Relaxed structures: amorphous Ta64Ti31Hf5 oxide

A learned potential made each cell by melting and quenching, and DFT then relaxed it at 0 K.

A cell of the glass, with its volume free (HfO72Ta20Ti10), relaxed in r2SCAN+rVV10:
103
Lattice="11.1916 0 0 0 11.1916 0 0 0 11.1916" pbc="T T T"
O 4.058 0.124 0.029
O 6.182 2.005 0.02
Ta 2.815 3.812 0.043
O 8.952 4.789 0.087
O 4.107 5.208 0.144
O 8.828 7.506 0.615
Ta 2.215 8.41 0.787
Ta 7.72 5.989 0.977
O 4.131 7.811 1.02
O 1.565 4.461 1.204
O 3.933 2.859 1.416
O 10.592 2.761 1.52
O 6.527 4.458 1.479
O 9.892 9.812 1.495
O 5.737 9.758 1.598
O 2.537 10.172 1.634
Ta 3.086 0.81 1.653
Ta 5.905 2.739 1.688
O 1.425 7.148 1.8
O 1.449 1.563 2.169
O 6.573 7.097 2.26
O 4.941 0.98 2.523
O 7.448 2.056 2.602
Ti 5.122 8.377 2.557
O 8.487 5.658 2.907
Ti 1.874 5.566 2.951
O 3.779 5.745 3.222
Ti 9.863 9.9 3.24
Ta 0.547 2.845 3.25
O 11.105 4.835 3.318
O 3.604 8.782 3.493
O 2.979 0.41 3.737
O 2.13 3.81 3.663
O 9.012 8.371 3.745
O 10.19 0.551 3.834
O 9.74 2.935 3.848
O 0.564 9.591 3.767
O 5.123 3.187 3.869
O 8.035 10.764 3.882
Ta 7.642 7.075 3.985
Ta 8.354 1.565 4.214
O 6.322 8.602 4.178
O 1.451 6.619 4.313
Ti 9.619 4.715 4.373
Ta 2.275 9.84 4.433
Ta 4.668 1.248 4.466
Ta 4.648 4.899 4.671
O 6.136 5.981 4.743
O 6.533 1.119 5.048
O 0.746 2.054 4.991
Ti 6.619 10.231 5.063
O 4.792 10.633 5.197
O 7.834 3.457 5.255
O 8.806 6.268 5.308
Ti 10.721 0.586 5.705
O 3.614 2.084 5.816
O 3.269 5.49 5.884
O 2.428 8.656 5.911
O 1.606 11.105 5.885
O 9.095 1.221 5.993
Ti 1.716 7.01 6.04
O 10.457 4.481 6.058
O 11.152 7.219 6.481
O 10.302 10.102 6.511
O 7.367 9.658 6.563
O 5.271 4.17 6.653
Ta 2.027 1.591 6.753
Ta 7.216 3.809 7.024
Ti 9.664 6.358 7.081
O 0.103 1.567 7.343
O 1.766 3.467 7.326
O 7.876 5.398 7.548
Ta 8.935 9.731 7.689
O 9.039 3.119 7.835
Ta 10.816 3.497 7.759
Hf 3.468 4.688 7.801
O 2.1 6.388 7.808
O 8.904 7.83 7.789
O 8.215 0.22 8.327
O 2.787 0.804 8.284
O 6.644 2.625 8.446
O 10.787 5.402 8.392
O 4.575 6.062 8.728
O 5.447 0.351 9.297
O 3.961 3.144 9.309
Ti 1.136 6.298 9.357
O 9.617 9.584 9.54
Ta 7.247 1.23 9.567
Ti 3.81 1.375 9.65
O 11.149 3.165 9.698
O 2.053 4.771 9.681
O 5.236 8.67 9.959
O 11.013 7.135 10.33
O 2.573 7.403 10.303
Ta 4.659 6.795 10.411
O 8.737 1.888 10.605
O 7.379 10.711 10.737
O 6.485 6.425 10.816
Ta 5.636 10.198 10.913
O 2.449 1.848 10.973
Ta 10.162 8.69 11.05
Ta 9.92 3.197 11.103
O 0.784 9.329 11.151

A cell of the glass, with its volume free (Hf2O72Ta20Ti9), relaxed in r2SCAN+rVV10:
103
Lattice="11.088 0 0 0 11.088 0 0 0 11.088" pbc="T T T"
O 8.012 5.445 0.012
Ta 3.706 4.945 0.086
O 7.718 11.065 0.103
O 0.647 2.587 0.26
O 5.348 4.16 0.514
O 1.76 5.105 0.475
Ta 9.267 9.989 0.475
O 10.182 6.627 0.835
O 2.556 0.402 0.912
O 8.987 3.01 0.878
O 6.306 7.421 0.971
Ta 7.784 1.594 1.164
Ti 2.189 2.061 1.222
Ta 8.283 7.032 1.196
Ta 2.091 9.524 1.188
O 0.115 10.037 1.211
O 5.756 1.637 1.265
O 1.595 7.723 1.387
O 3.981 6.237 1.498
Ta 0.651 6.058 1.639
O 9.309 0.419 1.833
O 8.926 8.746 1.894
O 3.914 9.153 2.007
O 10.986 4.381 2.354
O 3.461 2.679 2.462
Ta 4.923 7.538 2.521
O 0.869 1.804 2.765
O 8.071 6.447 2.924
Hf 11.025 0.007 3.036
O 7.246 1.855 3.123
Ta 5.086 1.984 3.067
O 1.76 10.109 3.073
O 6.3 8.555 3.427
O 0.892 6.387 3.545
O 4.627 0.367 3.81
Ta 10.83 3.206 3.774
O 3.378 7.697 3.901
O 5.587 6.222 3.979
O 9.921 1.456 4.115
Hf 3.449 9.864 4.227
O 5.313 3.355 4.336
O 9.199 3.846 4.594
Ta 7.537 7.501 4.566
Ti 8.191 1.531 4.747
Ti 2.041 6.772 4.814
O 9.265 8.136 4.811
O 10.736 10.181 4.758
O 3.119 5.094 4.919
O 0.972 3.567 5.062
Ti 4.992 4.967 5.19
O 7.629 11.039 5.293
O 2.296 10.931 5.455
O 7.934 5.992 5.632
O 1.24 8.185 5.621
O 4.317 9.06 5.825
O 6.905 8.54 6.111
Ta 10.548 8.862 6.06
O 7.954 2.406 6.286
Ta 8.357 4.284 6.348
Ta 2.277 4.04 6.52
O 6.323 4.38 6.488
O 1.355 5.815 6.58
O 5.002 6.43 6.684
O 10.833 0.953 6.78
O 2.407 2.17 6.787
Ti 5.234 8.168 7.014
Ti 7.252 10.447 7.024
Ta 1.638 0.473 7.051
O 4.01 4.296 7.076
O 10.018 4.543 7.146
O 9.27 9.85 7.205
O 5.56 0.048 7.322
O 10.226 7.235 7.278
O 0.699 9.732 7.629
Ta 0.093 5.881 8.076
O 8.011 0.556 8.229
Ta 5.597 5.047 8.21
Ta 9.868 0.328 8.332
O 1.388 4.088 8.339
O 2.935 10.773 8.255
O 3.838 8.495 8.358
O 6.392 9.202 8.449
O 7.677 4.46 8.504
Ti 2.024 8.786 8.703
O 0.87 1.199 8.94
Ta 4.725 10.431 8.918
O 5.32 3.355 8.989
O 1.211 7.149 8.995
O 6.252 6.668 9.06
O 9.684 2.273 9.265
O 4.002 5.57 9.476
Ta 0.406 2.889 9.572
O 10.363 4.692 9.691
O 10.128 10.356 9.883
O 4.77 0.836 9.975
Ti 6.426 8.161 10.134
Ta 8.539 3.932 10.173
O 2.125 9.375 10.37
O 7.19 2.485 10.486
O 5.118 9.321 10.519
Ti 5.24 2.514 10.56
O 8.233 8.429 10.629
O 3.241 2.993 10.909

A cell of the glass, with its volume free (Hf2O67Ta18Ti9), relaxed in r2SCAN+rVV10:
96
Lattice="10.8343 0 0 0 10.8343 0 0 0 10.8343" pbc="T T T"
Ta 7.552 7.359 0.147
O 0.035 4.783 0.183
Ta 5.422 10.475 0.236
O 9.555 2.349 0.3
Ti 10.052 9.165 0.313
O 1.019 8.553 0.568
O 5.343 5.112 0.71
O 3.716 7.194 0.841
O 6.822 1.366 0.9
Ta 6.028 3.25 0.943
O 6.677 9.35 1.033
O 1.94 10.809 1.197
Ti 8.627 1.218 1.324
O 2.002 2.825 1.313
O 9.172 10.367 1.42
O 8.87 7.864 1.572
O 4.551 0.442 1.687
Hf 1.284 4.64 1.773
O 7.804 3.778 1.898
O 6.497 7.11 1.888
Ta 2.885 1.338 1.951
Ti 2.008 7.985 2.048
Ta 4.64 6.15 2.315
O 1.079 6.569 2.323
O 4.883 2.868 2.443
O 3.191 5.014 2.373
Ta 7.627 8.578 2.915
O 10.549 4.089 3.026
O 9.032 1.627 3.085
O 3.637 7.502 3.316
O 1.286 9.039 3.364
Ta 8.822 3.619 3.54
O 2.359 1.091 3.697
O 5.549 5.171 3.738
O 7.231 10.374 3.655
O 9.263 8.707 3.815
O 6.964 2.483 4.206
O 6.942 7.539 4.358
Ta 5.116 3.151 4.468
O 3.233 3.578 4.611
Ti 10.796 9.204 4.603
O 8.205 5.032 4.675
Ta 8.029 0.825 4.762
O 3.798 9.533 4.866
O 4.651 1.417 5.117
Ti 3.432 7.573 5.23
Ta 3.022 0.283 5.336
O 9.164 2.605 5.293
Ta 6.633 5.925 5.392
O 9.588 10.77 5.407
O 2.369 5.947 5.465
O 0.141 7.812 5.676
O 1.198 10.426 5.735
Ta 2.124 4.189 6.021
O 5.682 4.21 5.98
O 4.903 6.889 6.003
O 7.019 0.622 6.388
O 2.178 2.007 6.403
O 0.255 4.043 6.419
O 2.592 8.255 6.653
Ti 0.002 0.075 7.135
Ta 9.456 3.197 7.118
O 7.089 6.454 7.122
O 3.701 0.081 7.235
Ta 5.593 0.096 7.532
O 7.614 3.415 7.511
Ta 0.947 7.934 7.466
O 5.743 9.076 7.461
O 9.795 1.529 7.731
O 10.386 9.327 7.713
O 2.811 4.108 7.771
O 4.85 2.148 7.851
Ti 5.548 7.288 7.952
O 0.694 6.224 8.092
O 1.453 0.336 8.298
Ta 2.774 1.908 8.275
Ta 6.03 3.492 8.618
O 3.838 7.051 8.643
O 9.824 4.146 8.829
O 5.346 5.158 8.769
O 1.765 8.679 9.022
O 1.35 2.701 9.196
Hf 1.094 4.644 9.238
O 6.117 0.224 9.318
O 6.081 7.462 9.751
O 3.202 0.913 9.885
O 8.812 8.438 9.996
O 7.327 3.462 10.087
Ta 1.919 10.211 10.103
Ti 4.082 6.155 10.177
O 0.004 10.514 10.236
O 4.995 2.851 10.274
Ti 9.14 4.052 10.545
O 2.556 5.187 10.48
O 3.936 9.514 10.579
O 8.29 5.712 10.721

A cell of the glass, with its volume free (HfO72Ta20Ti10), relaxed in r2SCAN+rVV10:
103
Lattice="11.1311 0 0 0 11.1311 0 0 0 11.1311" pbc="T T T"
O 6.61 0.461 0.19
O 3.711 9.059 0.162
O 8.704 2.519 0.32
O 0.452 6.674 0.327
Ta 10.982 10.571 0.419
O 2.225 2.222 1.141
O 3.91 4.44 1.226
O 8.385 4.877 1.275
O 11.06 3.805 1.373
Ti 1.76 4.085 1.373
O 10.411 8.828 1.394
O 5.2 10.166 1.523
Ta 9.374 3.197 1.966
O 4.018 7.081 1.984
Ti 0.336 7.229 1.958
Ta 6.568 0.439 2.127
Ta 3.601 9.003 2.102
O 8.339 10.481 2.116
O 0.285 11.004 2.23
O 4.838 1.515 2.477
O 1.516 5.656 2.595
O 1.707 8.574 2.585
Ta 3.006 1.673 2.718
O 9.754 6.858 2.714
O 2.833 10.789 2.673
O 7.401 2.075 2.793
O 6.157 5.345 2.829
Ta 4.341 5.443 2.795
O 7.356 7.896 2.792
Ta 9.044 8.892 2.834
Ti 8.047 5.918 3.047
O 10 1.883 3.175
O 2.843 3.56 3.25
O 8.661 4.114 3.579
O 4.528 8.862 3.729
O 6.34 10.606 3.705
Ta 1.085 10.341 3.814
O 10.68 9.077 4.043
O 1.588 1.242 4.115
O 0.286 3.735 4.347
Ti 1.668 4.879 4.401
Ta 6.311 8.802 4.446
O 3.647 5.575 4.569
Ta 7.622 2.693 4.659
O 8.288 9.215 4.671
O 8.008 6.182 4.77
Ta 10.93 1.986 4.955
O 5.782 7.08 5.05
O 2.406 9.803 5.185
O 10.933 11.116 5.217
O 6.603 4.013 5.425
O 6.635 1.283 5.492
O 9.13 2.285 5.648
O 1.451 6.175 5.582
Ti 9.765 9.609 5.947
O 2.48 3.883 6.118
O 5.699 9.564 6.139
Ta 6.671 5.821 6.221
O 9.832 7.819 6.365
Ta 3.17 5.763 6.612
Ta 3.565 9.498 6.607
O 0.325 2.504 6.684
O 3.539 7.621 6.77
O 8.203 10.561 6.768
Ta 6.373 0.201 7.029
O 4.923 5.194 6.98
O 4.389 0.116 7.08
O 8.269 5.563 7.256
O 6.41 7.284 7.521
O 10.363 9.925 7.693
O 2.406 1.417 7.761
Ta 1.739 3.141 7.787
Ti 9.322 6.915 7.834
O 2.344 9.813 7.945
O 5.876 1.721 8.091
O 2.203 5.217 8.24
Ti 4.108 1.407 8.561
Ta 8.803 10.189 8.747
O 9.185 1.082 8.761
O 10.73 6.245 8.79
O 8.434 8.26 8.772
O 6.809 10.513 8.857
O 3.529 3.146 9.035
O 4.662 8.963 9.03
O 0.397 3.235 9.192
O 8.824 3.915 9.399
Ta 6.132 7.431 9.354
O 2.067 7.559 9.479
Ti 2.738 9.188 9.643
Ti 1.097 6.089 9.734
Ta 9.901 2.399 9.796
O 4.674 6.309 9.765
O 4.05 0.232 9.932
O 7.326 6.107 10.035
Hf 4.185 4.514 10.345
O 9.431 10.169 10.52
O 5.99 3.789 10.626
O 1.331 9.99 10.646
Ti 7.665 4.45 10.707
Ta 5.473 10.18 10.658
O 2.059 4.755 10.825
O 6.565 8.644 10.796
O 10.888 1.242 11.03

A cell of the glass, with its volume free (Hf2O72Ta20Ti9), relaxed in r2SCAN+rVV10:
103
Lattice="11.1725 0 0 0 11.1725 0 0 0 11.1725" pbc="T T T"
O 5.544 3.414 0.172
O 10.645 5.182 0.242
Ta 7.847 7.043 0.162
O 1.629 10.458 0.507
O 7.021 0.507 0.622
O 0.04 1.239 0.818
O 7.206 8.632 0.807
O 6.461 5.703 1.022
Ta 6.064 10.217 1.198
Ta 11.018 10.334 1.296
O 3.993 5.037 1.351
O 2.39 1.568 1.802
Ti 0.383 5.504 1.81
O 1.861 6.428 1.81
O 8.652 6.417 1.829
Ta 5.439 3.713 2.048
O 0.08 8.641 2.134
O 4.516 10.897 2.129
O 0.902 3.824 2.155
O 9.222 10.643 2.204
Ta 0.179 2.126 2.558
O 7.271 3.629 2.561
O 4.657 7.883 2.722
O 4.858 2.212 2.866
O 6.736 9.711 3.008
O 0.324 0.198 3.098
Ti 3.499 0.891 3.065
O 9.669 2.521 3.112
Ta 7.433 5.611 3.051
Hf 3.436 6.323 3.084
O 5.44 5.206 3.336
O 10.811 6.071 3.482
Ta 8.428 10.397 3.852
O 7.583 0.969 3.979
Ta 11.123 7.995 3.966
O 9.392 8.704 4.03
O 2.118 7.792 4.142
O 2.557 10.924 4.218
Ti 8.102 2.65 4.329
O 8.638 4.77 4.322
O 2.553 4.887 4.265
O 7.203 6.995 4.254
Hf 5.763 8.352 4.267
O 0.983 2.153 4.422
O 3.349 2.261 4.813
O 0.562 9.533 4.96
O 9.793 0.062 5.096
Ta 0.631 0.335 5.134
O 6.4 3.16 5.21
O 4.537 6.774 5.19
Ti 2.095 3.617 5.411
Ta 2.603 9.219 5.38
O 7.154 9.579 5.437
Ta 10.124 5.429 5.454
O 4.501 9.331 5.543
O 5.165 0.559 5.625
O 0.33 4.296 5.712
O 10.796 7.13 5.734
Ta 4.901 2.373 5.914
O 8.912 2.442 5.905
O 3.883 4.196 6.385
O 1.898 10.839 6.549
Ti 6.081 10.432 6.609
O 11.169 1.263 6.777
Ta 4.672 5.867 6.797
Ta 9.155 0.801 7.019
O 2.134 8.45 6.991
O 9.137 5.414 7.069
O 7.284 0.516 7.166
O 6.458 5.72 7.191
O 1.843 2.977 7.339
O 9.618 10.17 7.445
O 4.729 2.157 7.812
O 4.089 7.042 8.08
O 8.365 7.915 8.145
O 5.594 9.396 8.083
Ti 7.966 6.201 8.173
Ti 1.576 9.808 8.229
Ta 0.566 2.296 8.452
O 9.616 1.445 8.744
O 10.651 3.841 8.772
O 0.188 8.938 8.876
O 1.292 0.461 9.165
Ta 9.459 9.26 9.155
O 4.638 4.494 9.317
O 3.019 9.459 9.268
Ta 4.581 8.475 9.412
O 6.757 1.945 9.499
Ta 5.004 2.568 9.623
O 8.126 10.565 9.616
O 8.285 5.354 9.848
O 6.247 6.967 9.989
O 1.32 2.684 10.23
Ti 8.145 1.121 10.319
Ti 9.701 4.171 10.277
O 3.789 1.393 10.468
O 9.309 7.736 10.468
O 3.803 7.055 10.689
Ta 4.932 5.633 10.88
O 5.13 9.585 10.873
O 10.202 10.104 10.851
Ta 1.938 1.05 11.015
O 8.996 2.656 10.98

A cell of the glass, with its volume free (HfO72Ta20Ti10), relaxed in r2SCAN+rVV10:
103
Lattice="11.0536 0 0 0 11.0536 0 0 0 11.0536" pbc="T T T"
O 4.801 7.394 0.089
O 1.031 7.694 0.051
O 9.896 9.884 0.087
Ta 10.342 3.105 0.283
O 8.412 3.436 0.295
O 6.437 5.152 0.278
O 1.275 10.433 0.319
Ta 1.349 5.866 0.39
O 8.112 7.322 0.375
O 3.487 1.184 0.546
O 9.73 1.205 0.621
O 2.767 4.659 0.88
Ta 5.278 0.69 0.986
O 5.287 2.884 0.977
O 4.758 9.963 0.965
O 7.477 10.384 1.233
Ta 7.472 5.916 1.71
Ti 10.784 10.872 1.663
Ti 3.944 3.888 1.939
Hf 4.618 8.18 1.896
O 10.578 3.54 2.076
O 0.9 1.046 2.225
O 2.71 7.845 2.175
O 9.235 5.817 2.263
O 0.947 6.019 2.377
O 6.385 7.207 2.541
O 0.239 9.26 2.583
O 6.031 0.896 2.701
O 3.117 2.606 2.873
O 7.028 4.517 2.943
O 4.422 5.272 2.939
O 9.366 11.005 3.048
Ta 7.353 10.512 3.103
Ta 1.149 7.852 3.336
O 5.623 9.485 3.397
Ta 10.577 4.948 3.46
O 3.083 10.744 3.692
Ta 2.093 1.279 3.791
O 8.014 8.806 3.939
O 4.493 7.594 4.244
O 10.769 6.806 4.328
O 0.581 3.695 4.484
Ti 6.499 7.895 4.486
O 9.164 4.549 4.614
O 0.454 0.601 4.682
Ti 7.351 4.283 4.728
O 2.213 8.491 4.724
Ti 4.135 5.684 4.772
O 7.814 0.135 4.917
Ta 3.989 9.499 4.93
O 7.256 2.533 5.012
Ta 9.863 10.903 5.04
O 2.611 4.972 5.075
O 7.552 6.55 5.055
O 4.996 0.219 5.216
O 2.511 2.158 5.397
O 5.501 4.488 5.351
O 10.307 9.16 5.399
Ti 9.197 7.59 5.609
Ta 6.334 1.141 6.013
O 5.746 8.855 5.984
Ta 1.448 3.591 6.212
O 3.269 9.895 6.599
O 9.736 0.762 6.692
O 10.366 3.425 6.737
O 4.405 6.136 6.67
O 9.73 6.305 6.793
O 8.223 8.543 6.829
O 7.503 4.5 6.943
O 5.38 2.443 6.961
O 1.189 5.333 7.149
O 6.811 0.006 7.45
Ta 5.325 4.319 7.368
O 3.36 3.955 7.452
Ta 9.232 4.718 7.643
O 1.26 2.307 7.658
Ti 6.707 9.265 7.672
Ta 2.806 5.792 8.005
Ta 10.517 1.764 8.12
Ti 3.237 9.643 8.363
O 3.299 7.615 8.538
O 6.738 7.362 8.65
O 5.089 9.225 8.753
O 1.495 9.267 8.775
O 6.306 3.575 8.983
O 4.712 5.49 8.965
O 3.173 0.268 9.126
O 8.849 1.033 9.128
O 0.368 0.522 9.234
O 9.939 3.343 9.158
O 8.756 5.668 9.238
O 10.126 8.113 9.196
Ti 4.994 7.315 9.381
O 7.8 9.514 9.488
Ta 8.422 7.498 9.642
O 2.075 5.569 9.69
Ti 0.362 9.057 10.118
Ta 1.951 0.86 10.445
Ta 8.42 11.014 10.544
O 6.667 1.195 10.746
O 1.053 2.524 10.79
Ta 6.661 3.356 10.754
O 10.84 5.014 11.04
